Relaxed crystal structures

Mg2SnP2Te (Cmc21), relaxed in r2SCANh:
{"group": "Cmc2_1", "cell": {"a": 4.187, "b": 22.758, "c": 6.886}, "sites": [["Sn", "4a", 0, 0.0515, 0], ["P", "4a", 0, 0.0514, 0.3696], ["P", "4a", 0, 0.605, 0.8759], ["Mg", "4a", 0, 0.5999, 0.5025], ["Mg", "4a", 0, 0.7127, 0.9855], ["Te", "4a", 0, 0.7162, 0.3836]]}

AcMg4P3Te (P3m1), relaxed in r2SCANh:
{"group": "P3m1", "cell": {"a": 4.334, "c": 14.57}, "sites": [["Ac", "1a", 0, 0, 0], ["P", "1b", "1/3", "2/3", 0.1252], ["Mg", "1c", "2/3", "1/3", 0.1963], ["Te", "1c", "2/3", "1/3", 0.3849], ["Mg", "1b", "1/3", "2/3", 0.4631], ["P", "1b", "1/3", "2/3", 0.6341], ["Mg", "1c", "2/3", "1/3", 0.6485], ["Mg", "1b", "1/3", "2/3", 0.8034], ["P", "1c", "2/3", "1/3", 0.8701]]}

Mg3Sn2P4Te (P1), relaxed in r2SCANh:
{"group": "P1", "cell": {"a": 7.22, "b": 7.38, "c": 5.976, "alpha": 65.76, "beta": 65.29, "gamma": 80.76}, "sites": [["Sn", "1a", 0, 0, 0], ["Sn", "1a", 0.3916, 0.1779, 0.1893], ["Mg", "1a", 0.8278, 0.3992, 0.4046], ["Mg", "1a", 0.174, 0.6138, 0.6093], ["Mg", "1a", 0.6154, 0.833, 0.7409], ["P", "1a", 0.1016, 0.2966, 0.0384], ["Te", "1a", 0.5061, 0.5033, 0.2289], ["P", "1a", 0.9017, 0.7095, 0.4268], ["P", "1a", 0.2937, 0.9052, 0.6447], ["P", "1a", 0.7063, 0.1014, 0.8462]]}

Mg3Sn2P4Po (P1), relaxed in r2SCANh:
{"group": "P1", "cell": {"a": 7.253, "b": 7.417, "c": 6.011, "alpha": 65.82, "beta": 65.19, "gamma": 80.87}, "sites": [["Sn", "1a", 0, 0, 0], ["Sn", "1a", 0.391, 0.1787, 0.1883], ["Mg", "1a", 0.8352, 0.3954, 0.4113], ["Mg", "1a", 0.1638, 0.6157, 0.6208], ["Mg", "1a", 0.6152, 0.8418, 0.7292], ["P", "1a", 0.1007, 0.2945, 0.0408], ["Po", "1a", 0.5085, 0.5095, 0.23], ["P", "1a", 0.9003, 0.7112, 0.4259], ["P", "1a", 0.2914, 0.907, 0.6435], ["P", "1a", 0.7065, 0.0998, 0.8489]]}

Mg2SnP2Te (P1), relaxed in r2SCANh:
{"group": "P1", "cell": {"a": 7.298, "b": 8.601, "c": 6.038, "alpha": 89.86, "beta": 65.19, "gamma": 74.53}, "sites": [["Sn", "1a", 0, 0, 0], ["Sn", "1a", 0.3346, 0.1462, 0.3145], ["Mg", "1a", 0.6991, 0.3078, 0.6591], ["Mg", "1a", -0.0025, 0.5093, 0.0348], ["Mg", "1a", 0.3068, 0.7012, 0.3273], ["Mg", "1a", 0.6717, 0.8566, 0.6412], ["P", "1a", 0.0117, 0.2418, 0.2361], ["Te", "1a", 0.3418, 0.4156, 0.5662], ["Te", "1a", 0.6717, 0.5891, 0.8967], ["P", "1a", -0.0061, 0.766, 0.2395], ["P", "1a", 0.3273, 0.9242, 0.5875], ["P", "1a", 0.6722, 0.0795, 0.9218]]}

Mg2SnP2Te (P3), relaxed in r2SCANh:
{"group": "P3", "cell": {"a": 7.36, "c": 7.027}, "sites": [["Sn", "1a", 0, 0, 0.01], ["Sn", "1b", "1/3", "2/3", 0.9682], ["Mg", "1c", "2/3", "1/3", 0.9742], ["P", "1a", 0, 0, 0.3594], ["Te", "1b", "1/3", "2/3", 0.3649], ["Te", "1c", "2/3", "1/3", 0.3695], ["Mg", "3d", 0.3048, 0.0034, 0.5016], ["P", "3d", 0.3181, 0.9912, 0.8664]]}

Mg2Sn2SbP3 (C2), relaxed in r2SCANh:
{"group": "C2", "cell": {"a": 13.318, "b": 6.013, "c": 6.099, "beta": 118.02}, "sites": [["Mg", "4c", 0.8632, 0.988, 0.5902], ["Sn", "4c", 0.8717, 0.5228, 0.1341], ["Sb", "2a", 0, 0.2484, 0], ["P", "2b", 0, 0.7604, 0.5], ["P", "4c", 0.7497, 0.2629, 0.2387]]}

Mg3Sn2P4Te (P1), relaxed in r2SCAN:
{"group": "P1", "cell": {"a": 7.237, "b": 7.393, "c": 5.988, "alpha": 65.75, "beta": 65.3, "gamma": 80.74}, "sites": [["Sn", "1a", 0, 0, 0], ["Sn", "1a", 0.3916, 0.1779, 0.1889], ["Mg", "1a", 0.8279, 0.3995, 0.4045], ["Mg", "1a", 0.1742, 0.6139, 0.6091], ["Mg", "1a", 0.6156, 0.8331, 0.7408], ["P", "1a", 0.1013, 0.2974, 0.0383], ["Te", "1a", 0.5065, 0.5038, 0.2289], ["P", "1a", 0.9017, 0.7093, 0.4273], ["P", "1a", 0.2942, 0.9048, 0.6448], ["P", "1a", 0.7066, 0.1017, 0.8451]]}
